Relaxed surfaces of BaCu2Sb2 (I4/mmm)

Miller indices refer to the conventional cell with roughly a = 4.6 Å, c = 32.2 Å. A slab's termination, or an adsorbate's site, needn't be the most stable one. Unless it was free, the lattice is the bulk crystal's, which may come from another functional.

A (118) slab (24 Ba, 48 Cu and 48 Sb atoms), relaxed in r2SCAN with the first 63 atoms held:
120
Lattice="13.2086 0 0 3.3022 21.0056 0 0 0 26.0704" pbc="T T F"
Sb 3.3 5.092 6.656
Sb 9.909 5.094 6.657
Ba 13.209 0.184 6.816
Ba 6.602 6.111 7.269
Ba 13.211 6.111 7.282
Sb 3.337 0.77 7.4
Sb 9.872 0.769 7.397
Cu 2.031 2.998 7.573
Cu 4.599 3.017 7.585
Cu 8.611 3.017 7.584
Cu 11.177 2.997 7.571
Sb 1.618 9.325 7.836
Sb 4.987 9.323 7.834
Sb 8.213 9.313 7.832
Sb 11.6 9.316 7.831
Cu 9.906 11.237 7.972
Cu 3.303 11.26 7.975
Sb 3.303 17.769 8.208
Cu 3.301 7.237 8.304
Cu 9.908 7.235 8.306
Sb 9.907 17.724 8.259
Ba 6.604 12.55 8.383
Ba 13.209 12.55 8.384
Sb 3.302 13.539 9.121
Sb 9.905 13.509 9.127
Sb 13.208 3.13 9.212
Sb 6.605 3.154 9.24
Cu 8.601 15.723 9.235
Cu 11.212 15.721 9.236
Cu 4.618 15.758 9.193
Cu 15.195 15.758 9.193
Ba 6.65 18.87 9.203
Ba 13.164 18.869 9.202
Cu 1.817 1.094 9.542
Cu 4.888 1.102 9.48
Cu 8.325 1.102 9.482
Cu 11.389 1.092 9.541
Ba 3.302 4.192 10.04
Ba 9.906 4.192 10.04
Cu 6.604 9.508 10.093
Cu 13.209 9.508 10.093
Sb 3.302 20.076 10.145
Sb 9.906 20.076 10.145
Sb 1.651 7.388 10.501
Sb 4.953 7.388 10.501
Sb 8.255 7.388 10.501
Sb 11.558 7.388 10.501
Cu 6.604 5.268 10.91
Cu 13.209 5.268 10.91
Sb 6.604 15.706 10.858
Sb 13.209 15.706 10.858
Ba 3.302 10.584 10.962
Ba 9.906 10.584 10.962
Cu 4.953 13.674 11.338
Cu 8.255 13.674 11.338
Cu 11.558 13.674 11.338
Cu 14.86 13.674 11.338
Sb 3.302 1.12 11.803
Sb 9.906 1.12 11.803
Sb 6.604 11.579 11.767
Sb 13.209 11.579 11.767
Ba 3.302 16.853 11.785
Ba 9.906 16.853 11.785
Cu 4.844 20.081 12.342
Cu 8.425 20.075 12.333
Cu 11.385 20.072 12.337
Cu 14.969 20.081 12.342
Ba 6.604 2.175 12.527
Ba 13.209 2.186 12.525
Cu 3.301 7.439 12.741
Cu 9.907 7.429 12.742
Sb 6.64 18.15 12.733
Sb 13.175 18.15 12.733
Sb 1.677 5.307 13.13
Sb 4.925 5.304 13.137
Sb 8.279 5.307 13.136
Sb 11.531 5.307 13.133
Ba 6.592 8.453 13.39
Ba 13.22 8.456 13.39
Sb 3.302 13.632 13.489
Sb 9.905 13.62 13.45
Cu 3.297 3.217 13.569
Cu 9.906 3.217 13.567
Cu 8.061 11.611 14.024
Cu 11.749 11.613 14.022
Cu 5.061 11.618 14.058
Cu 14.75 11.618 14.058
Sb 3.302 9.588 14.309
Sb 9.909 9.591 14.328
Cu 4.62 18.067 14.313
Cu 15.194 18.066 14.313
Ba 6.561 14.897 14.365
Ba 13.253 14.896 14.367
Cu 8.598 18.007 14.401
Cu 11.212 18.01 14.398
Sb 3.301 20.267 14.542
Sb 9.902 20.232 14.577
Ba 3.297 0.205 15.213
Ba 9.907 0.204 15.211
Cu 6.606 5.507 15.307
Cu 13.214 5.506 15.296
Sb 3.302 16.071 15.301
Sb 9.907 15.973 15.362
Cu 6.602 1.54 15.591
Cu 13.207 1.559 15.586
Sb 1.706 3.44 15.793
Sb 4.901 3.434 15.784
Sb 8.306 3.43 15.787
Sb 11.5 3.439 15.79
Cu 5.323 9.716 15.915
Cu 7.86 9.735 15.912
Cu 11.956 9.735 15.914
Cu 14.492 9.715 15.915
Sb 6.56 11.965 16.167
Sb 13.248 11.963 16.168
Ba 3.305 6.67 16.34
Ba 9.906 6.662 16.323
Ba 9.906 12.51 16.743
Sb 6.611 7.673 16.882
Sb 13.205 7.669 16.874

A (116) slab (12 Ba, 24 Cu and 24 Sb atoms), relaxed in r2SCAN with the first 30 atoms held:
60
Lattice="6.6043 0 0 0 19.1025 0 0 0 25.7999" pbc="T T F"
Sb 3.302 10.992 10.723
Cu 3.302 4.747 10.798
Sb 3.302 17.481 10.797
Sb 1.651 2.701 11.488
Sb 4.953 2.701 11.488
Ba 0 5.93 11.516
Cu 1.651 9.043 11.472
Cu 4.953 9.043 11.472
Ba 0 12.253 11.488
Cu 1.651 15.463 11.504
Cu 4.953 15.463 11.504
Ba 0 18.575 11.461
Cu 3.302 0.655 12.178
Sb 3.302 7.025 12.179
Sb 3.302 13.514 12.253
Sb 0 9.279 13.547
Cu 0 3.035 13.622
Sb 0 15.768 13.62
Sb 1.651 0.989 14.312
Sb 4.953 0.989 14.312
Ba 3.302 4.218 14.339
Cu 1.651 7.33 14.296
Cu 4.953 7.33 14.296
Ba 3.302 10.54 14.312
Cu 1.651 13.75 14.328
Cu 4.953 13.75 14.328
Ba 3.302 16.863 14.284
Sb 0 5.312 15.003
Cu 0 18.045 15.002
Sb 0 11.801 15.076
Sb 0 12.553 7.796
Sb 0 19.076 7.945
Ba 3.302 1.069 8.465
Cu 0 6.197 8.464
Sb 1.699 4.286 8.58
Sb 4.906 4.286 8.58
Ba 3.302 7.547 8.696
Ba 3.302 13.926 8.669
Cu 1.329 10.775 9.099
Cu 5.275 10.775 9.099
Cu 1.358 17.194 9.077
Cu 5.246 17.194 9.077
Cu 0 2.281 9.324
Sb 0 8.593 9.307
Sb 0 15.01 9.406
Sb 3.302 7.783 16.394
Cu 3.302 1.41 16.476
Sb 3.302 14.199 16.493
Cu 1.944 5.599 16.723
Cu 4.661 5.599 16.723
Cu 1.973 12.018 16.701
Cu 4.632 12.018 16.701
Ba 0 8.866 17.131
Ba 0 15.246 17.104
Sb 1.604 18.507 17.22
Sb 5.001 18.507 17.22
Ba 0 2.621 17.335
Cu 3.302 16.595 17.336
Sb 3.302 3.716 17.855
Sb 3.302 10.24 18.004

A (116) slab with H added as an adsorbate (12 Ba, 24 Cu, 1 H and 24 Sb atoms), relaxed in r2SCAN with the first 30 atoms held:
61
Lattice="6.6043 0 0 0 19.1025 0 0 0 25.7999" pbc="T T F"
Sb 0 12.553 6.546
Sb 0 19.076 6.695
Ba 3.302 1.069 7.215
Cu 0 6.197 7.214
Sb 1.699 4.286 7.33
Sb 4.906 4.286 7.33
Ba 3.302 7.547 7.446
Ba 3.302 13.926 7.419
Cu 1.329 10.775 7.849
Cu 5.275 10.775 7.849
Cu 1.358 17.194 7.827
Cu 5.246 17.194 7.827
Cu 0 2.281 8.074
Sb 0 8.593 8.057
Sb 0 15.01 8.156
Cu 3.302 4.747 9.548
Sb 3.302 10.992 9.473
Sb 3.302 17.481 9.547
Sb 1.651 2.701 10.238
Sb 4.953 2.701 10.238
Cu 1.651 9.043 10.222
Cu 4.953 9.043 10.222
Ba 0 12.253 10.238
Ba 0 18.575 10.211
Ba 0 5.93 10.266
Cu 1.651 15.463 10.254
Cu 4.953 15.463 10.254
Cu 3.302 0.655 10.928
Sb 3.302 7.025 10.929
Sb 3.302 13.514 11.003
Sb 0 9.135 12.352
Sb 0 15.701 12.438
Cu 0 3.032 12.465
Ba 3.302 4.115 12.975
Ba 3.302 10.538 13.024
Ba 3.302 16.867 12.994
Sb 1.643 0.956 13.123
Sb 4.962 0.956 13.123
Cu 1.778 13.723 13.179
Cu 4.826 13.723 13.179
Cu 1.902 7.303 13.256
Cu 4.703 7.303 13.256
Sb 0 11.797 13.552
Sb 0 5.395 13.747
Cu 0 18.045 13.878
Cu 3.302 1.428 15.242
Cu 1.982 5.663 15.38
Cu 4.622 5.663 15.38
Sb 3.302 13.996 15.371
Sb 3.302 7.913 15.463
Cu 1.335 12.195 15.727
Cu 5.269 12.195 15.727
Ba 0 8.976 15.928
Ba 0 15.31 15.974
Sb 1.7 18.507 16.005
Sb 4.904 18.507 16.005
Ba 0 2.663 16.101
Cu 3.302 16.481 16.067
Sb 3.302 3.782 16.548
Sb 3.302 10.709 16.554
H 0 12.696 16.618

A (116) slab with H added as an adsorbate (12 Ba, 24 Cu, 1 H and 24 Sb atoms), relaxed in r2SCAN with the first 30 atoms held:
61
Lattice="6.6043 0 0 0 19.1025 0 0 0 25.7999" pbc="T T F"
Sb 0 12.553 6.546
Sb 0 19.076 6.695
Ba 3.302 1.069 7.215
Cu 0 6.197 7.214
Sb 1.699 4.286 7.33
Sb 4.906 4.286 7.33
Ba 3.302 7.547 7.446
Ba 3.302 13.926 7.419
Cu 1.329 10.775 7.849
Cu 5.275 10.775 7.849
Cu 1.358 17.194 7.827
Cu 5.246 17.194 7.827
Cu 0 2.281 8.074
Sb 0 8.593 8.057
Sb 0 15.01 8.156
Cu 3.302 4.747 9.548
Sb 3.302 10.992 9.473
Sb 3.302 17.481 9.547
Sb 1.651 2.701 10.238
Sb 4.953 2.701 10.238
Cu 1.651 9.043 10.222
Cu 4.953 9.043 10.222
Ba 0 12.253 10.238
Ba 0 18.575 10.211
Ba 0 5.93 10.266
Cu 1.651 15.463 10.254
Cu 4.953 15.463 10.254
Cu 3.302 0.655 10.928
Sb 3.302 7.025 10.929
Sb 3.302 13.514 11.003
Cu 6.603 3.019 12.419
Sb 0 9.133 12.373
Sb 0 15.741 12.426
Ba 3.302 10.368 12.903
Ba 3.301 4.103 13.037
Ba 3.302 16.93 13.002
Sb 1.606 0.952 13.09
Sb 4.996 0.952 13.095
Cu 1.888 7.282 13.23
Cu 4.717 7.281 13.229
Cu 1.765 13.755 13.168
Cu 4.839 13.756 13.168
Sb 0 5.365 13.682
Sb -0.001 11.83 13.732
Cu 0.001 18.054 13.928
Cu 3.295 1.054 15.123
Cu 1.963 12.093 15.291
Cu 4.64 12.091 15.292
Sb 3.303 14.257 15.313
Cu 1.831 5.733 15.408
Cu 4.771 5.729 15.405
Sb 3.303 7.825 15.475
H 3.272 2.651 15.683
Ba 0 9.01 15.915
Ba 0 15.214 15.899
Ba 0.003 2.64 16.022
Cu 3.305 16.617 16.145
Sb 5.038 18.465 16.147
Sb 1.564 18.459 16.156
Sb 3.3 10.465 16.72
Sb 3.3 4.161 16.784

A (116) slab with H added as an adsorbate (12 Ba, 24 Cu, 1 H and 24 Sb atoms), relaxed in r2SCAN with the first 30 atoms held:
61
Lattice="6.6043 0 0 0 19.1025 0 0 0 25.7999" pbc="T T F"
Sb 0 12.553 6.546
Sb 0 19.076 6.695
Ba 3.302 1.069 7.215
Cu 0 6.197 7.214
Sb 1.699 4.286 7.33
Sb 4.906 4.286 7.33
Ba 3.302 7.547 7.446
Ba 3.302 13.926 7.419
Cu 1.329 10.775 7.849
Cu 5.275 10.775 7.849
Cu 1.358 17.194 7.827
Cu 5.246 17.194 7.827
Cu 0 2.281 8.074
Sb 0 8.593 8.057
Sb 0 15.01 8.156
Cu 3.302 4.747 9.548
Sb 3.302 10.992 9.473
Sb 3.302 17.481 9.547
Sb 1.651 2.701 10.238
Sb 4.953 2.701 10.238
Cu 1.651 9.043 10.222
Cu 4.953 9.043 10.222
Ba 0 12.253 10.238
Ba 0 18.575 10.211
Ba 0 5.93 10.266
Cu 1.651 15.463 10.254
Cu 4.953 15.463 10.254
Cu 3.302 0.655 10.928
Sb 3.302 7.025 10.929
Sb 3.302 13.514 11.003
Cu 0.007 3.01 12.449
Sb 6.599 9.157 12.352
Sb 6.604 15.748 12.413
Ba 3.294 10.378 12.887
Ba 3.311 4.117 12.968
Ba 3.309 16.929 13.014
Sb 1.665 0.978 13.097
Cu 1.681 13.764 13.126
Sb 4.994 0.944 13.161
Cu 1.818 7.273 13.208
Cu 4.79 7.274 13.207
Cu 4.891 13.767 13.162
Sb 0.004 5.351 13.746
Sb 6.592 11.812 13.776
Cu 0.103 18.033 13.873
Cu 3.251 1.437 15.239
Sb 3.238 14.286 15.198
Sb 3.304 7.812 15.345
Cu 1.987 12.068 15.3
Cu 4.573 12.101 15.278
Cu 1.958 5.612 15.405
Cu 4.654 5.611 15.403
Ba 0 8.95 15.909
Sb 4.96 18.593 15.907
Ba 6.528 15.301 16.022
Sb 1.757 18.448 16.035
Ba 0.017 2.65 16.126
Cu 3.508 16.539 16.479
Sb 3.304 3.754 16.558
Sb 3.303 10.392 16.705
H 4.456 16.047 17.614

A (116) slab with CH3 added as an adsorbate (12 Ba, 1 C, 24 Cu, 3 H and 24 Sb atoms), relaxed in r2SCAN with the first 30 atoms held:
64
Lattice="6.6043 0 0 0 19.1025 0 0 0 25.7999" pbc="T T F"
Sb 0 12.553 6.546
Sb 0 19.076 6.695
Ba 3.302 1.069 7.215
Cu 0 6.197 7.214
Sb 1.699 4.286 7.33
Sb 4.906 4.286 7.33
Ba 3.302 7.547 7.446
Ba 3.302 13.926 7.419
Cu 1.329 10.775 7.849
Cu 5.275 10.775 7.849
Cu 1.358 17.194 7.827
Cu 5.246 17.194 7.827
Cu 0 2.281 8.074
Sb 0 8.593 8.057
Sb 0 15.01 8.156
Cu 3.302 4.747 9.548
Sb 3.302 10.992 9.473
Sb 3.302 17.481 9.547
Sb 1.651 2.701 10.238
Sb 4.953 2.701 10.238
Cu 1.651 9.043 10.222
Cu 4.953 9.043 10.222
Ba 0 12.253 10.238
Ba 0 18.575 10.211
Ba 0 5.93 10.266
Cu 1.651 15.463 10.254
Cu 4.953 15.463 10.254
Cu 3.302 0.655 10.928
Sb 3.302 7.025 10.929
Sb 3.302 13.514 11.003
Cu 6.598 3.014 12.429
Sb 6.603 9.135 12.373
Sb 0.006 15.74 12.423
Ba 3.29 4.112 12.941
Ba 3.306 10.371 12.908
Ba 3.307 16.93 12.993
Sb 1.632 0.96 13.109
Sb 4.972 0.956 13.133
Cu 1.877 7.287 13.234
Cu 4.702 7.275 13.248
Cu 1.773 13.76 13.172
Cu 4.842 13.762 13.165
Sb 6.582 5.35 13.747
Sb 0.002 11.841 13.737
Cu 0.018 18.065 13.905
Cu 3.295 1.296 15.25
Cu 1.977 5.643 15.311
Cu 1.968 12.092 15.299
Cu 4.647 12.089 15.304
Sb 3.314 14.257 15.322
Cu 4.699 5.717 15.458
Sb 3.295 7.839 15.483
Ba 6.603 9.006 15.897
Ba 0.014 15.238 15.887
Ba 0.071 2.563 15.974
Cu 3.329 16.627 16.122
Sb 1.612 18.483 16.113
Sb 5.03 18.5 16.089
Sb 3.398 3.694 16.392
Sb 3.302 10.475 16.737
H 1.356 4.275 18.232
C 2.327 3.785 18.323
H 2.215 2.77 18.702
H 2.926 4.363 19.022

A (116) slab (12 Ba, 24 Cu and 24 Sb atoms), relaxed in r2SCAN with the first 30 atoms held:
60
Lattice="6.6043 0 0 0 19.1025 0 0 0 25.7999" pbc="T T F"
Sb 0 12.553 6.546
Sb 0 19.076 6.695
Ba 3.302 1.069 7.215
Cu 0 6.197 7.214
Sb 1.699 4.286 7.33
Sb 4.906 4.286 7.33
Ba 3.302 7.547 7.446
Ba 3.302 13.926 7.419
Cu 1.329 10.775 7.849
Cu 5.275 10.775 7.849
Cu 1.358 17.194 7.827
Cu 5.246 17.194 7.827
Cu 0 2.281 8.074
Sb 0 8.593 8.057
Sb 0 15.01 8.156
Cu 3.302 4.747 9.548
Sb 3.302 10.992 9.473
Sb 3.302 17.481 9.547
Sb 1.651 2.701 10.238
Sb 4.953 2.701 10.238
Cu 1.651 9.043 10.222
Cu 4.953 9.043 10.222
Ba 0 12.253 10.238
Ba 0 18.575 10.211
Ba 0 5.93 10.266
Cu 1.651 15.463 10.254
Cu 4.953 15.463 10.254
Cu 3.302 0.655 10.928
Sb 3.302 7.025 10.929
Sb 3.302 13.514 11.003
Cu 0 3.024 12.442
Sb 0 9.159 12.356
Sb 0.001 15.737 12.415
Ba 3.302 10.373 12.895
Ba 3.303 4.108 12.978
Ba 3.303 16.934 12.978
Sb 1.624 0.974 13.132
Sb 4.982 0.972 13.134
Cu 1.832 7.274 13.211
Cu 4.772 7.274 13.21
Cu 1.768 13.76 13.175
Cu 4.837 13.76 13.174
Sb 0.001 5.363 13.74
Sb 0 11.835 13.757
Cu 0.004 18.065 13.858
Cu 3.298 1.431 15.268
Cu 1.982 12.08 15.308
Cu 4.622 12.078 15.308
Sb 3.303 14.267 15.322
Cu 1.946 5.617 15.413
Cu 4.661 5.618 15.41
Sb 3.303 7.81 15.367
Ba 0 8.955 15.904
Ba 0.001 15.251 15.884
Sb 1.587 18.543 16.036
Sb 5.018 18.545 16.032
Ba 0.001 2.685 16.121
Cu 3.304 16.667 16.088
Sb 3.305 3.765 16.57
Sb 3.301 10.404 16.715

A (109) slab (9 Ba, 18 Cu and 18 Sb atoms), relaxed in r2SCAN with the first 15 atoms held:
45
Lattice="4.67 0 0 -2.335 26.6156 0 0 0 23.0129" pbc="T T F"
Sb 2.335 7.66 10.79
Cu 0 16.513 10.766
Cu 2.335 25.423 10.814
Cu 2.335 4.962 11.124
Sb 0 13.836 11.126
Sb 2.335 22.795 11.238
Ba 0 2.27 11.465
Ba 2.335 11.206 11.548
Ba 0 20.046 11.506
Sb 2.335 17.297 11.775
Cu 0 8.514 11.889
Sb 0 26.256 11.887
Sb 0 5.816 12.223
Cu 2.335 14.669 12.199
Cu 0 23.579 12.247
Sb 2.335 11.648 7.863
Cu 0 2.412 8.442
Sb 0 17.543 8.356
Sb 2.335 26.47 8.406
Cu 0 20.094 8.455
Ba 0 6.101 8.635
Cu 2.335 9.179 8.566
Ba 2.335 15.028 8.629
Sb 2.335 21.323 8.612
Cu 2.335 1.071 8.666
Cu 2.335 18.745 8.746
Ba 0 23.989 8.709
Sb 2.335 3.636 8.835
Cu 0 12.248 9.067
Sb 0 9.63 9.34
Sb 2.335 3.847 13.673
Cu 2.335 1.228 13.946
Sb 0 9.841 14.178
Cu 0 12.405 14.347
Ba 0 16.103 14.304
Cu 2.335 21.347 14.267
Cu 0 4.297 14.447
Ba 2.335 7.375 14.378
Sb 2.335 18.769 14.401
Ba 2.335 25.064 14.384
Cu 2.335 11.064 14.571
Sb 2.335 13.622 14.607
Cu 0 19.998 14.558
Sb 0 22.549 14.657
Sb 0 1.828 15.149

A (109) slab (9 Ba, 18 Cu and 18 Sb atoms), relaxed in r2SCAN with the first 24 atoms held:
45
Lattice="4.67 0 0 -2.335 26.6156 0 0 0 23.0129" pbc="T T F"
Sb 2.335 11.648 6.613
Sb 0 17.543 7.106
Cu 0 2.412 7.192
Cu 0 20.094 7.205
Sb 2.335 26.47 7.156
Cu 2.335 9.179 7.316
Cu 2.335 1.071 7.416
Ba 0 6.101 7.385
Ba 2.335 15.028 7.379
Sb 2.335 21.323 7.362
Cu 2.335 18.745 7.496
Ba 0 23.989 7.459
Sb 2.335 3.636 7.585
Cu 0 12.248 7.817
Sb 0 9.63 8.09
Sb 2.335 7.66 9.54
Cu 0 16.513 9.516
Cu 2.335 25.423 9.564
Cu 2.335 4.962 9.874
Sb 0 13.836 9.876
Sb 2.335 22.795 9.988
Ba 0 2.27 10.215
Ba 2.335 11.206 10.298
Ba 0 20.046 10.256
Sb 2.335 17.413 10.523
Cu 0 8.471 10.633
Sb 0 26.18 10.705
Cu 2.335 14.734 10.843
Sb 0 5.71 11.049
Cu 0 23.564 10.972
Sb 2.335 3.784 12.464
Cu 2.335 1.175 12.728
Sb 0 9.828 12.916
Cu 0 12.4 13.029
Ba 0 16.099 13.02
Ba 2.335 7.357 13.121
Cu 2.335 21.31 13.087
Sb 2.335 18.739 13.213
Ba 2.335 25.022 13.168
Cu 0 4.229 13.259
Cu 2.335 11.063 13.297
Sb 2.335 13.627 13.261
Cu 0 19.967 13.331
Sb 0 22.52 13.395
Sb 0 1.772 13.944

A (109) slab with H added as an adsorbate (18 Ba, 36 Cu, 1 H and 36 Sb atoms), relaxed in r2SCAN with the first 48 atoms held:
91
Lattice="9.3399 0 0 -2.335 26.6156 0 0 0 23.0129" pbc="T T F"
Sb 2.335 11.648 6.613
Sb 7.005 11.648 6.613
Sb 0 17.543 7.106
Sb 4.67 17.543 7.106
Cu 0 2.412 7.192
Cu 4.67 2.412 7.192
Cu 0 20.094 7.205
Cu 4.67 20.094 7.205
Sb 2.335 26.47 7.156
Sb 7.005 26.47 7.156
Cu 2.335 9.179 7.316
Cu 7.005 9.179 7.316
Cu 2.335 1.071 7.416
Cu 7.005 1.071 7.416
Ba 0 6.101 7.385
Ba 4.67 6.101 7.385
Ba 2.335 15.028 7.379
Ba 7.005 15.028 7.379
Sb 2.335 21.323 7.362
Sb 7.005 21.323 7.362
Cu 2.335 18.745 7.496
Cu 7.005 18.745 7.496
Ba 0 23.989 7.459
Ba 4.67 23.989 7.459
Sb 2.335 3.636 7.585
Sb 7.005 3.636 7.585
Cu 0 12.248 7.817
Cu 4.67 12.248 7.817
Sb 0 9.63 8.09
Sb 4.67 9.63 8.09
Sb 2.335 7.66 9.54
Sb 7.005 7.66 9.54
Cu 0 16.513 9.516
Cu 4.67 16.513 9.516
Cu 2.335 25.423 9.564
Cu 7.005 25.423 9.564
Cu 2.335 4.962 9.874
Cu 7.005 4.962 9.874
Sb 0 13.836 9.876
Sb 4.67 13.836 9.876
Sb 2.335 22.795 9.988
Sb 7.005 22.795 9.988
Ba 0 2.27 10.215
Ba 4.67 2.27 10.215
Ba 2.335 11.206 10.298
Ba 7.005 11.206 10.298
Ba 0 20.046 10.256
Ba 4.67 20.046 10.256
Sb 2.337 17.406 10.525
Sb 7.006 17.406 10.523
Cu 0 8.495 10.626
Cu 4.67 8.472 10.65
Sb -0.001 26.182 10.703
Sb 4.673 26.182 10.703
Cu 2.339 14.731 10.847
Cu 7.001 14.731 10.848
Sb -0.001 5.752 10.959
Cu -0.004 23.574 10.973
Cu 4.674 23.575 10.973
Sb 4.67 5.743 11.06
Sb 2.242 3.833 12.465
Sb 7.099 3.833 12.465
Cu 2.337 1.239 12.68
Cu 7.004 1.239 12.681
Sb 4.669 9.802 12.932
Sb 0 9.886 12.872
Cu 0.002 12.448 12.993
Ba 0.001 16.107 13.023
Ba 4.67 16.112 13.023
Cu 2.334 21.355 13.049
Cu 4.671 12.379 13.063
Cu 7.006 21.35 13.054
Cu 4.67 4.201 13.181
Sb 2.336 18.78 13.198
Sb 7.007 18.776 13.198
Ba 2.335 25.05 13.172
Ba 7.004 25.103 13.191
Ba 2.216 7.301 13.268
Ba 7.124 7.301 13.269
Cu 2.35 11.059 13.306
Cu 6.988 11.058 13.307
Sb 2.345 13.626 13.267
Sb 6.997 13.625 13.267
Cu -0.001 20.002 13.332
Cu 4.671 20 13.332
Sb -0.009 22.559 13.401
Sb 4.678 22.557 13.399
Cu 0 4.632 13.57
Sb 4.67 1.782 13.928
Sb 0 1.98 13.883
H 0.001 6.025 14.378

A (109) slab with CH3 added as an adsorbate (18 Ba, 1 C, 36 Cu, 3 H and 36 Sb atoms), relaxed in r2SCAN with the first 48 atoms held:
94
Lattice="9.3399 0 0 -2.335 26.6156 0 0 0 23.0129" pbc="T T F"
Sb 2.335 11.648 6.613
Sb 7.005 11.648 6.613
Sb 0 17.543 7.106
Sb 4.67 17.543 7.106
Cu 0 2.412 7.192
Cu 4.67 2.412 7.192
Cu 0 20.094 7.205
Cu 4.67 20.094 7.205
Sb 2.335 26.47 7.156
Sb 7.005 26.47 7.156
Cu 2.335 9.179 7.316
Cu 7.005 9.179 7.316
Cu 2.335 1.071 7.416
Cu 7.005 1.071 7.416
Ba 0 6.101 7.385
Ba 4.67 6.101 7.385
Ba 2.335 15.028 7.379
Ba 7.005 15.028 7.379
Sb 2.335 21.323 7.362
Sb 7.005 21.323 7.362
Cu 2.335 18.745 7.496
Cu 7.005 18.745 7.496
Ba 0 23.989 7.459
Ba 4.67 23.989 7.459
Sb 2.335 3.636 7.585
Sb 7.005 3.636 7.585
Cu 0 12.248 7.817
Cu 4.67 12.248 7.817
Sb 0 9.63 8.09
Sb 4.67 9.63 8.09
Sb 2.335 7.66 9.54
Sb 7.005 7.66 9.54
Cu 0 16.513 9.516
Cu 4.67 16.513 9.516
Cu 2.335 25.423 9.564
Cu 7.005 25.423 9.564
Cu 2.335 4.962 9.874
Cu 7.005 4.962 9.874
Sb 0 13.836 9.876
Sb 4.67 13.836 9.876
Sb 2.335 22.795 9.988
Sb 7.005 22.795 9.988
Ba 0 2.27 10.215
Ba 4.67 2.27 10.215
Ba 2.335 11.206 10.298
Ba 7.005 11.206 10.298
Ba 0 20.046 10.256
Ba 4.67 20.046 10.256
Sb 2.337 17.404 10.526
Sb 7.006 17.405 10.524
Cu 0 8.492 10.621
Cu 4.67 8.468 10.65
Sb -0.002 26.178 10.701
Sb 4.673 26.178 10.701
Cu 2.339 14.729 10.849
Cu 7.001 14.73 10.849
Sb -0.001 5.748 10.981
Cu -0.004 23.571 10.977
Cu 4.674 23.571 10.976
Sb 4.67 5.74 11.056
Sb 2.234 3.831 12.466
Sb 7.104 3.831 12.465
Cu 2.337 1.237 12.678
Cu 7.006 1.237 12.677
Sb 4.669 9.8 12.933
Sb -0.001 9.888 12.861
Cu 0.002 12.45 12.981
Ba 0.001 16.106 13.024
Ba 4.67 16.11 13.025
Cu 4.671 12.378 13.063
Cu 7.006 21.35 13.056
Cu 2.335 21.354 13.052
Cu 4.669 4.2 13.176
Sb 2.336 18.779 13.199
Sb 7.007 18.776 13.199
Ba 2.335 25.049 13.172
Ba 7.004 25.101 13.191
Ba 2.23 7.305 13.264
Ba 7.111 7.304 13.267
Cu 2.35 11.058 13.305
Cu 6.988 11.058 13.305
Sb 2.345 13.625 13.269
Sb 6.997 13.625 13.269
Cu -0.001 20.001 13.333
Cu 4.671 19.999 13.333
Sb -0.009 22.559 13.407
Sb 4.678 22.556 13.405
Cu -0.001 4.693 13.59
Sb 4.672 1.782 13.925
Sb 0.001 1.983 13.873
H -0.005 7.184 14.969
C -0.003 6.08 15.076
H 0.861 5.864 15.721
H 8.474 5.861 15.72

A (109) slab (18 Ba, 36 Cu and 36 Sb atoms), relaxed in r2SCAN with the first 48 atoms held:
90
Lattice="9.3399 0 0 -2.335 26.6156 0 0 0 23.0129" pbc="T T F"
Sb 2.335 11.648 6.613
Sb 7.005 11.648 6.613
Sb 0 17.543 7.106
Sb 4.67 17.543 7.106
Cu 0 2.412 7.192
Cu 4.67 2.412 7.192
Cu 0 20.094 7.205
Cu 4.67 20.094 7.205
Sb 2.335 26.47 7.156
Sb 7.005 26.47 7.156
Cu 2.335 9.179 7.316
Cu 7.005 9.179 7.316
Cu 2.335 1.071 7.416
Cu 7.005 1.071 7.416
Ba 0 6.101 7.385
Ba 4.67 6.101 7.385
Ba 2.335 15.028 7.379
Ba 7.005 15.028 7.379
Sb 2.335 21.323 7.362
Sb 7.005 21.323 7.362
Cu 2.335 18.745 7.496
Cu 7.005 18.745 7.496
Ba 0 23.989 7.459
Ba 4.67 23.989 7.459
Sb 2.335 3.636 7.585
Sb 7.005 3.636 7.585
Cu 0 12.248 7.817
Cu 4.67 12.248 7.817
Sb 0 9.63 8.09
Sb 4.67 9.63 8.09
Sb 2.335 7.66 9.54
Sb 7.005 7.66 9.54
Cu 0 16.513 9.516
Cu 4.67 16.513 9.516
Cu 2.335 25.423 9.564
Cu 7.005 25.423 9.564
Cu 2.335 4.962 9.874
Cu 7.005 4.962 9.874
Sb 0 13.836 9.876
Sb 4.67 13.836 9.876
Sb 2.335 22.795 9.988
Sb 7.005 22.795 9.988
Ba 0 2.27 10.215
Ba 4.67 2.27 10.215
Ba 2.335 11.206 10.298
Ba 7.005 11.206 10.298
Ba 0 20.046 10.256
Ba 4.67 20.046 10.256
Sb 2.336 17.414 10.519
Sb 7.006 17.414 10.52
Cu 0 8.497 10.624
Cu 4.67 8.503 10.619
Sb 0.001 26.171 10.703
Sb 4.671 26.171 10.703
Cu 2.336 14.737 10.84
Cu 7.004 14.737 10.84
Sb -0.001 5.73 11.035
Sb 4.669 5.729 11.037
Cu 0 23.56 10.98
Cu 4.67 23.559 10.981
Sb 2.335 3.783 12.465
Sb 7.003 3.783 12.465
Cu 2.338 1.179 12.721
Cu 7.005 1.179 12.721
Sb -0.001 9.838 12.915
Sb 4.669 9.839 12.914
Cu 0.001 12.418 13.021
Cu 4.671 12.417 13.023
Ba 0 16.096 13.015
Ba 4.669 16.097 13.016
Ba 2.335 7.369 13.119
Ba 7.004 7.369 13.119
Cu 2.335 21.322 13.075
Cu 7.005 21.322 13.076
Cu -0.001 4.242 13.247
Cu 4.669 4.237 13.248
Sb 2.336 18.752 13.209
Sb 7.006 18.751 13.205
Ba 2.334 25.023 13.172
Ba 7.004 25.024 13.172
Cu 2.333 11.063 13.297
Cu 7.003 11.063 13.297
Sb 2.335 13.627 13.265
Sb 7.005 13.627 13.265
Cu -0.001 19.971 13.337
Cu 4.67 19.97 13.337
Sb -0.001 22.527 13.406
Sb 4.669 22.527 13.407
Sb 0.001 1.781 13.939
Sb 4.671 1.778 13.942
